Relaxed structures from a DFT study of EtOH adsorbed on bare TiN(100)

They can include metastable forms and reference structures, such as a clean host or a free molecule. Learned potentials proposed many of the starting structures, and made any amorphous part.

A slab (C2H6N52OTi52), relaxed in r2SCAN+rVV10 with the first 52 atoms held:
113
Lattice="10.77 0 0 0 10.77 0 0 0 27" pbc="T T F"
N 0 0 5
Ti 2.071 0.414 5
N 4.142 0.828 5
Ti 6.213 1.243 5
N 8.285 1.657 5
Ti 10.356 2.071 5
N 1.657 2.485 5
Ti 3.728 2.9 5
N 5.799 3.314 5
Ti 7.87 3.728 5
N 9.941 4.142 5
Ti 1.243 4.557 5
N 3.314 4.971 5
Ti 5.385 5.385 5
N 7.456 5.799 5
Ti 9.527 6.213 5
N 0.828 6.628 5
Ti 2.9 7.042 5
N 4.971 7.456 5
Ti 7.042 7.87 5
N 9.113 8.285 5
Ti 0.414 8.699 5
N 2.485 9.113 5
Ti 4.557 9.527 5
N 6.628 9.941 5
Ti 8.699 10.356 5
Ti 0 0 7.112
N 2.071 0.414 7.112
Ti 4.142 0.828 7.112
N 6.213 1.243 7.112
Ti 8.285 1.657 7.112
N 10.356 2.071 7.112
Ti 1.657 2.485 7.112
N 3.728 2.9 7.112
Ti 5.799 3.314 7.112
N 7.87 3.728 7.112
Ti 9.941 4.142 7.112
N 1.243 4.557 7.112
Ti 3.314 4.971 7.112
N 5.385 5.385 7.112
Ti 7.456 5.799 7.112
N 9.527 6.213 7.112
Ti 0.828 6.628 7.112
N 2.9 7.042 7.112
Ti 4.971 7.456 7.112
N 7.042 7.87 7.112
Ti 9.113 8.285 7.112
N 0.414 8.699 7.112
Ti 2.485 9.113 7.112
N 4.557 9.527 7.112
Ti 6.628 9.941 7.112
N 8.699 10.356 7.112
Ti 2.071 0.415 9.221
N 4.142 0.828 9.237
Ti 6.214 1.244 9.221
N 8.285 1.654 9.242
Ti 10.355 2.07 9.219
N 1.656 2.486 9.237
Ti 3.728 2.901 9.22
N 5.8 3.314 9.238
Ti 7.87 3.73 9.218
N 9.94 4.145 9.238
Ti 1.243 4.556 9.22
N 3.313 4.971 9.238
Ti 5.383 5.385 9.22
N 7.456 5.8 9.24
Ti 9.525 6.228 9.23
N 0.828 6.628 9.236
Ti 2.897 7.041 9.218
N 4.973 7.457 9.239
Ti 7.055 7.872 9.225
N 9.113 8.284 9.244
Ti 0.401 8.696 9.227
N 2.483 9.113 9.238
Ti 4.56 9.527 9.218
N 6.629 9.941 9.238
Ti 8.7 10.342 9.235
N -0.001 10.769 9.237
Ti 0.009 0.008 11.223
Ti 4.139 0.83 11.228
Ti 8.283 1.668 11.23
Ti 1.656 2.489 11.228
Ti 5.798 3.313 11.229
Ti 9.94 4.144 11.227
Ti 3.315 4.971 11.229
Ti 7.451 5.796 11.23
Ti 0.836 6.626 11.225
Ti 4.97 7.455 11.227
Ti 2.491 9.113 11.225
Ti 6.616 9.942 11.225
Ti 9.118 8.259 11.303
N 2.071 0.415 11.386
N 6.211 1.245 11.383
N 10.357 2.073 11.383
N 3.728 2.901 11.384
N 7.869 3.727 11.386
N 1.244 4.556 11.384
N 5.383 5.385 11.383
N 9.528 6.204 11.381
N 2.901 7.041 11.385
N 7.03 7.867 11.365
N 0.425 8.7 11.372
N 4.557 9.528 11.383
N 8.695 10.369 11.403
H 8.829 9.509 13.4
O 9.029 8.571 13.566
H 10.627 6.478 13.844
H 0.256 8.95 13.994
C 10.153 8.484 14.465
C 10.416 7.031 14.763
H 9.547 6.567 15.232
H 0.502 6.935 15.433
H 9.906 9.031 15.38

A slab (C2H6N52OTi52), relaxed in r2SCAN+rVV10 with the first 52 atoms held:
113
Lattice="10.77 0 0 0 10.77 0 0 0 27" pbc="T T F"
N 0 0 5
Ti 2.071 0.414 5
N 4.142 0.828 5
Ti 6.213 1.243 5
N 8.285 1.657 5
Ti 10.356 2.071 5
N 1.657 2.485 5
Ti 3.728 2.9 5
N 5.799 3.314 5
Ti 7.87 3.728 5
N 9.941 4.142 5
Ti 1.243 4.557 5
N 3.314 4.971 5
Ti 5.385 5.385 5
N 7.456 5.799 5
Ti 9.527 6.213 5
N 0.828 6.628 5
Ti 2.9 7.042 5
N 4.971 7.456 5
Ti 7.042 7.87 5
N 9.113 8.285 5
Ti 0.414 8.699 5
N 2.485 9.113 5
Ti 4.557 9.527 5
N 6.628 9.941 5
Ti 8.699 10.356 5
Ti 0 0 7.112
N 2.071 0.414 7.112
Ti 4.142 0.828 7.112
N 6.213 1.243 7.112
Ti 8.285 1.657 7.112
N 10.356 2.071 7.112
Ti 1.657 2.485 7.112
N 3.728 2.9 7.112
Ti 5.799 3.314 7.112
N 7.87 3.728 7.112
Ti 9.941 4.142 7.112
N 1.243 4.557 7.112
Ti 3.314 4.971 7.112
N 5.385 5.385 7.112
Ti 7.456 5.799 7.112
N 9.527 6.213 7.112
Ti 0.828 6.628 7.112
N 2.9 7.042 7.112
Ti 4.971 7.456 7.112
N 7.042 7.87 7.112
Ti 9.113 8.285 7.112
N 0.414 8.699 7.112
Ti 2.485 9.113 7.112
N 4.557 9.527 7.112
Ti 6.628 9.941 7.112
N 8.699 10.356 7.112
Ti 2.073 0.413 9.22
N 4.143 0.828 9.238
Ti 6.213 1.244 9.221
N 8.285 1.655 9.239
Ti 10.356 2.069 9.217
N 1.657 2.486 9.237
Ti 3.729 2.901 9.22
N 5.8 3.314 9.238
Ti 7.869 3.73 9.218
N 9.941 4.144 9.238
Ti 1.243 4.557 9.221
N 3.314 4.972 9.238
Ti 5.384 5.385 9.22
N 7.456 5.8 9.239
Ti 9.525 6.226 9.222
N 0.827 6.628 9.239
Ti 2.898 7.042 9.219
N 4.974 7.457 9.24
Ti 7.057 7.872 9.232
N 9.113 8.284 9.24
Ti 0.4 8.696 9.234
N 2.482 9.112 9.243
Ti 4.558 9.527 9.219
N 6.628 9.941 9.237
Ti 8.7 10.343 9.226
N 0 10.768 9.239
Ti 0.005 0.01 11.224
Ti 4.14 0.829 11.229
Ti 8.285 1.662 11.225
Ti 1.657 2.488 11.228
Ti 5.8 3.313 11.229
Ti 9.942 4.139 11.226
Ti 3.315 4.972 11.228
Ti 7.457 5.793 11.229
Ti 0.829 6.622 11.228
Ti 4.972 7.455 11.228
Ti 2.492 9.113 11.231
Ti 6.622 9.946 11.225
Ti 9.099 8.277 11.301
N 2.072 0.417 11.384
N 6.213 1.244 11.385
N 10.357 2.071 11.385
N 3.728 2.9 11.384
N 7.87 3.728 11.384
N 1.243 4.556 11.383
N 5.384 5.383 11.383
N 9.53 6.199 11.36
N 2.901 7.041 11.384
N 7.033 7.868 11.389
N 0.423 8.702 11.401
N 4.556 9.529 11.387
N 8.696 10.367 11.371
O 9.258 8.302 13.543
H 10.142 8.689 13.628
H 8.261 10.053 14.037
H 7.37 8.53 14.202
C 8.331 9.015 14.382
C 8.735 8.934 15.835
H 9.704 9.412 15.999
H 8.799 7.896 16.163
H 8.001 9.451 16.457

A slab (C2H6N52OTi52), relaxed in r2SCAN+rVV10 with the first 52 atoms held:
113
Lattice="10.77 0 0 0 10.77 0 0 0 27" pbc="T T F"
N 0 0 5
Ti 2.071 0.414 5
N 4.142 0.828 5
Ti 6.213 1.243 5
N 8.285 1.657 5
Ti 10.356 2.071 5
N 1.657 2.485 5
Ti 3.728 2.9 5
N 5.799 3.314 5
Ti 7.87 3.728 5
N 9.941 4.142 5
Ti 1.243 4.557 5
N 3.314 4.971 5
Ti 5.385 5.385 5
N 7.456 5.799 5
Ti 9.527 6.213 5
N 0.828 6.628 5
Ti 2.9 7.042 5
N 4.971 7.456 5
Ti 7.042 7.87 5
N 9.113 8.285 5
Ti 0.414 8.699 5
N 2.485 9.113 5
Ti 4.557 9.527 5
N 6.628 9.941 5
Ti 8.699 10.356 5
Ti 0 0 7.112
N 2.071 0.414 7.112
Ti 4.142 0.828 7.112
N 6.213 1.243 7.112
Ti 8.285 1.657 7.112
N 10.356 2.071 7.112
Ti 1.657 2.485 7.112
N 3.728 2.9 7.112
Ti 5.799 3.314 7.112
N 7.87 3.728 7.112
Ti 9.941 4.142 7.112
N 1.243 4.557 7.112
Ti 3.314 4.971 7.112
N 5.385 5.385 7.112
Ti 7.456 5.799 7.112
N 9.527 6.213 7.112
Ti 0.828 6.628 7.112
N 2.9 7.042 7.112
Ti 4.971 7.456 7.112
N 7.042 7.87 7.112
Ti 9.113 8.285 7.112
N 0.414 8.699 7.112
Ti 2.485 9.113 7.112
N 4.557 9.527 7.112
Ti 6.628 9.941 7.112
N 8.699 10.356 7.112
N 0 0 9.242
Ti 2.058 0.411 9.234
N 4.14 0.827 9.242
Ti 6.215 1.242 9.218
N 8.285 1.657 9.238
Ti 10.358 2.058 9.226
N 1.657 2.484 9.236
Ti 3.729 2.899 9.221
N 5.799 3.313 9.238
Ti 7.87 3.73 9.22
N 9.942 4.14 9.237
Ti 1.243 4.553 9.219
N 3.314 4.97 9.238
Ti 5.386 5.386 9.221
N 7.457 5.8 9.238
Ti 9.527 6.217 9.218
N 0.828 6.63 9.239
Ti 2.9 7.041 9.22
N 4.971 7.457 9.238
Ti 7.042 7.871 9.221
N 9.114 8.286 9.24
Ti 0.412 8.712 9.224
N 2.485 9.113 9.238
Ti 4.556 9.527 9.219
N 6.631 9.942 9.24
Ti 8.714 10.358 9.231
Ti 4.151 0.828 11.23
Ti 8.278 1.662 11.225
Ti 1.662 2.492 11.223
Ti 5.797 3.315 11.229
Ti 9.94 4.148 11.223
Ti 3.314 4.973 11.228
Ti 7.457 5.8 11.229
Ti 0.829 6.624 11.226
Ti 4.973 7.457 11.228
Ti 9.116 8.282 11.23
Ti 2.488 9.104 11.225
Ti 6.63 9.941 11.229
Ti 10.757 10.769 11.303
N 2.083 0.415 11.399
N 6.213 1.244 11.386
N 10.35 2.083 11.368
N 3.729 2.901 11.384
N 7.87 3.731 11.385
N 1.243 4.555 11.388
N 5.385 5.386 11.384
N 9.527 6.214 11.384
N 2.901 7.041 11.383
N 7.041 7.869 11.383
N 0.418 8.686 11.362
N 4.559 9.526 11.384
N 8.691 10.355 11.389
O 0.188 10.768 13.548
H 1.139 0.163 13.62
H 0.36 2.698 13.877
H 9.28 1.031 14.024
C 10.251 0.831 14.484
C 0.226 2.109 14.787
H 1.207 1.896 15.222
H 10.079 0.248 15.395
H 10.44 2.71 15.509

A slab (C2H6N52OTi52), relaxed in r2SCAN+rVV10 with the first 52 atoms held:
113
Lattice="10.77 0 0 0 10.77 0 0 0 27" pbc="T T F"
N 0 0 5
Ti 2.071 0.414 5
N 4.142 0.828 5
Ti 6.213 1.243 5
N 8.285 1.657 5
Ti 10.356 2.071 5
N 1.657 2.485 5
Ti 3.728 2.9 5
N 5.799 3.314 5
Ti 7.87 3.728 5
N 9.941 4.142 5
Ti 1.243 4.557 5
N 3.314 4.971 5
Ti 5.385 5.385 5
N 7.456 5.799 5
Ti 9.527 6.213 5
N 0.828 6.628 5
Ti 2.9 7.042 5
N 4.971 7.456 5
Ti 7.042 7.87 5
N 9.113 8.285 5
Ti 0.414 8.699 5
N 2.485 9.113 5
Ti 4.557 9.527 5
N 6.628 9.941 5
Ti 8.699 10.356 5
Ti 0 0 7.112
N 2.071 0.414 7.112
Ti 4.142 0.828 7.112
N 6.213 1.243 7.112
Ti 8.285 1.657 7.112
N 10.356 2.071 7.112
Ti 1.657 2.485 7.112
N 3.728 2.9 7.112
Ti 5.799 3.314 7.112
N 7.87 3.728 7.112
Ti 9.941 4.142 7.112
N 1.243 4.557 7.112
Ti 3.314 4.971 7.112
N 5.385 5.385 7.112
Ti 7.456 5.799 7.112
N 9.527 6.213 7.112
Ti 0.828 6.628 7.112
N 2.9 7.042 7.112
Ti 4.971 7.456 7.112
N 7.042 7.87 7.112
Ti 9.113 8.285 7.112
N 0.414 8.699 7.112
Ti 2.485 9.113 7.112
N 4.557 9.527 7.112
Ti 6.628 9.941 7.112
N 8.699 10.356 7.112
Ti 2.071 0.413 9.219
N 4.141 0.829 9.238
Ti 6.212 1.244 9.22
N 8.285 1.657 9.238
Ti 10.357 2.073 9.219
N 1.656 2.489 9.24
Ti 3.728 2.899 9.22
N 5.798 3.314 9.238
Ti 7.869 3.728 9.221
N 9.941 4.143 9.237
Ti 1.24 4.572 9.232
N 3.313 4.971 9.24
Ti 5.382 5.384 9.218
N 7.458 5.8 9.239
Ti 9.54 6.215 9.226
N 0.829 6.628 9.24
Ti 2.887 7.04 9.222
N 4.968 7.456 9.238
Ti 7.045 7.871 9.217
N 9.114 8.285 9.238
Ti 0.417 8.685 9.234
N 2.485 9.112 9.239
Ti 4.556 9.528 9.221
N 6.628 9.941 9.237
Ti 8.699 10.358 9.22
N 0.001 10.767 9.243
Ti 0 0.008 11.231
Ti 4.141 0.83 11.228
Ti 8.284 1.655 11.229
Ti 1.657 2.487 11.228
Ti 5.8 3.314 11.229
Ti 9.937 4.136 11.225
Ti 3.319 4.972 11.229
Ti 7.451 5.8 11.225
Ti 4.974 7.457 11.226
Ti 9.103 8.29 11.223
Ti 2.491 9.114 11.227
Ti 6.624 9.942 11.228
Ti 0.836 6.613 11.301
N 2.072 0.416 11.384
N 6.213 1.243 11.384
N 10.354 2.071 11.387
N 3.73 2.898 11.383
N 7.869 3.728 11.385
N 1.245 4.548 11.39
N 5.385 5.385 11.384
N 9.515 6.211 11.371
N 2.913 7.045 11.36
N 7.042 7.872 11.385
N 0.411 8.709 11.401
N 4.557 9.528 11.383
N 8.696 10.357 11.384
O 0.811 6.797 13.541
H 0.44 7.69 13.599
H 9.806 5.838 14.025
H 0.541 4.932 14.251
C 0.066 5.904 14.391
C 0.121 6.351 15.833
H 10.422 7.331 15.956
H 1.152 6.415 16.18
H 10.353 5.644 16.465

A slab (C2H6N52OTi52), relaxed in rev-vdW-DF2 with the first 52 atoms held:
113
Lattice="10.7851 0 0 0 10.7851 0 0 0 27.0378" pbc="T T F"
N 0 0 5.007
Ti 2.074 0.415 5.007
N 4.148 0.829 5.007
Ti 6.222 1.245 5.007
N 8.297 1.659 5.007
Ti 10.37 2.074 5.007
N 1.659 2.489 5.007
Ti 3.733 2.904 5.007
N 5.807 3.319 5.007
Ti 7.881 3.733 5.007
N 9.955 4.148 5.007
Ti 1.245 4.563 5.007
N 3.319 4.978 5.007
Ti 5.393 5.393 5.007
N 7.466 5.807 5.007
Ti 9.54 6.222 5.007
N 0.829 6.637 5.007
Ti 2.904 7.052 5.007
N 4.978 7.466 5.007
Ti 7.052 7.881 5.007
N 9.126 8.297 5.007
Ti 0.415 8.711 5.007
N 2.489 9.126 5.007
Ti 4.563 9.54 5.007
N 6.637 9.955 5.007
Ti 8.711 10.37 5.007
Ti 0 0 7.122
N 2.074 0.415 7.122
Ti 4.148 0.829 7.122
N 6.222 1.245 7.122
Ti 8.297 1.659 7.122
N 10.37 2.074 7.122
Ti 1.659 2.489 7.122
N 3.733 2.904 7.122
Ti 5.807 3.319 7.122
N 7.881 3.733 7.122
Ti 9.955 4.148 7.122
N 1.245 4.563 7.122
Ti 3.319 4.978 7.122
N 5.393 5.393 7.122
Ti 7.466 5.807 7.122
N 9.54 6.222 7.122
Ti 0.829 6.637 7.122
N 2.904 7.052 7.122
Ti 4.978 7.466 7.122
N 7.052 7.881 7.122
Ti 9.126 8.297 7.122
N 0.415 8.711 7.122
Ti 2.489 9.126 7.122
N 4.563 9.54 7.122
Ti 6.637 9.955 7.122
N 8.711 10.37 7.122
Ti 2.074 0.415 9.229
Ti 6.223 1.246 9.23
Ti 10.37 2.073 9.228
Ti 3.733 2.905 9.229
Ti 7.881 3.735 9.227
Ti 1.245 4.562 9.229
Ti 5.391 5.393 9.229
Ti 9.538 6.237 9.24
N 0.829 6.637 9.25
Ti 2.902 7.051 9.227
Ti 7.065 7.884 9.234
Ti 0.402 8.709 9.237
Ti 4.566 9.54 9.227
Ti 8.713 10.357 9.244
N 0 -0.001 9.251
N 4.148 0.829 9.251
N 8.297 1.656 9.256
N 1.658 2.489 9.251
N 5.808 3.319 9.252
N 9.954 4.151 9.252
N 3.318 4.978 9.251
N 7.466 5.808 9.253
N 4.98 7.467 9.252
N 9.126 8.296 9.255
N 2.487 9.125 9.252
N 6.638 9.955 9.252
Ti 0.009 0.008 11.237
Ti 4.145 0.831 11.243
Ti 8.294 1.67 11.245
Ti 1.659 2.492 11.243
Ti 5.807 3.318 11.244
Ti 9.955 4.149 11.241
Ti 3.32 4.978 11.244
Ti 7.462 5.804 11.245
Ti 0.838 6.634 11.239
Ti 4.976 7.466 11.242
Ti 2.494 9.126 11.24
Ti 6.625 9.956 11.24
Ti 9.13 8.272 11.315
N 2.074 0.416 11.399
N 6.22 1.246 11.396
N 10.372 2.076 11.397
N 3.733 2.905 11.397
N 7.88 3.733 11.4
N 1.246 4.562 11.398
N 5.391 5.392 11.396
N 9.542 6.213 11.397
N 2.904 7.051 11.398
N 7.04 7.878 11.378
N 0.426 8.712 11.389
N 4.563 9.541 11.397
N 8.707 10.384 11.416
H 8.871 9.555 13.424
O 9.03 8.599 13.591
H 10.467 6.385 13.951
H 0.272 8.835 14.041
C 10.137 8.448 14.514
C 10.282 6.983 14.857
H 9.366 6.599 15.33
H 9.921 9.045 15.416
H 0.338 6.84 15.55

A slab (C2H6N52OTi52), relaxed in vdW-DF2 with the first 52 atoms held:
113
Lattice="11.0371 0 0 0 11.0371 0 0 0 27.6696" pbc="T T F"
N 0 0 5.124
Ti 2.122 0.424 5.124
N 4.245 0.849 5.124
Ti 6.367 1.274 5.124
N 8.491 1.698 5.124
Ti 10.613 2.122 5.124
N 1.698 2.547 5.124
Ti 3.821 2.972 5.124
N 5.943 3.396 5.124
Ti 8.065 3.821 5.124
N 10.188 4.245 5.124
Ti 1.274 4.67 5.124
N 3.396 5.094 5.124
Ti 5.519 5.519 5.124
N 7.641 5.943 5.124
Ti 9.763 6.367 5.124
N 0.849 6.792 5.124
Ti 2.972 7.217 5.124
N 5.094 7.641 5.124
Ti 7.217 8.065 5.124
N 9.339 8.491 5.124
Ti 0.424 8.915 5.124
N 2.547 9.339 5.124
Ti 4.67 9.763 5.124
N 6.792 10.188 5.124
Ti 8.915 10.613 5.124
Ti 0 0 7.288
N 2.122 0.424 7.288
Ti 4.245 0.849 7.288
N 6.367 1.274 7.288
Ti 8.491 1.698 7.288
N 10.613 2.122 7.288
Ti 1.698 2.547 7.288
N 3.821 2.972 7.288
Ti 5.943 3.396 7.288
N 8.065 3.821 7.288
Ti 10.188 4.245 7.288
N 1.274 4.67 7.288
Ti 3.396 5.094 7.288
N 5.519 5.519 7.288
Ti 7.641 5.943 7.288
N 9.763 6.367 7.288
Ti 0.849 6.792 7.288
N 2.972 7.217 7.288
Ti 5.094 7.641 7.288
N 7.217 8.065 7.288
Ti 9.339 8.491 7.288
N 0.424 8.915 7.288
Ti 2.547 9.339 7.288
N 4.67 9.763 7.288
Ti 6.792 10.188 7.288
N 8.915 10.613 7.288
Ti 2.123 0.425 9.447
Ti 6.369 1.275 9.448
Ti 10.612 2.12 9.445
Ti 3.821 2.972 9.447
Ti 8.066 3.822 9.444
Ti 1.274 4.668 9.446
Ti 5.517 5.518 9.447
Ti 2.969 7.216 9.443
Ti 4.674 9.764 9.445
N 4.245 0.849 9.478
N 8.491 1.695 9.484
N 1.697 2.547 9.478
N 5.944 3.396 9.479
N 10.187 4.248 9.479
N 3.396 5.095 9.478
N 7.64 5.943 9.479
Ti 9.76 6.388 9.464
N 0.848 6.792 9.477
N 5.096 7.642 9.479
Ti 7.234 8.068 9.454
N 9.339 8.49 9.482
Ti 0.406 8.912 9.459
N 2.545 9.338 9.48
N 6.793 10.188 9.479
Ti 8.917 10.594 9.465
N 0 11.036 9.479
Ti 0.011 0.009 11.509
Ti 4.24 0.85 11.513
Ti 8.491 1.706 11.517
Ti 1.697 2.552 11.513
Ti 5.943 3.393 11.514
Ti 10.187 4.246 11.511
Ti 3.4 5.094 11.514
Ti 7.632 5.936 11.512
Ti 0.861 6.788 11.508
Ti 5.093 7.641 11.511
Ti 2.552 9.339 11.511
Ti 6.781 10.192 11.512
N 7.202 8.061 11.631
Ti 9.334 8.469 11.597
N 0.437 8.916 11.648
N 2.123 0.426 11.653
N 6.365 1.275 11.652
N 10.615 2.125 11.652
N 3.82 2.972 11.652
N 8.064 3.819 11.655
N 1.276 4.669 11.653
N 5.517 5.517 11.652
N 9.766 6.358 11.66
N 2.972 7.215 11.654
N 4.669 9.764 11.653
N 8.912 10.626 11.668
O 9.235 8.746 13.922
H 9.224 9.721 13.918
H 9.85 6.19 14.428
H 0.176 8.314 14.47
C 10.216 8.263 14.917
C 9.843 6.838 15.306
H 8.849 6.807 15.756
H 10.178 8.933 15.778
H 10.568 6.453 16.028
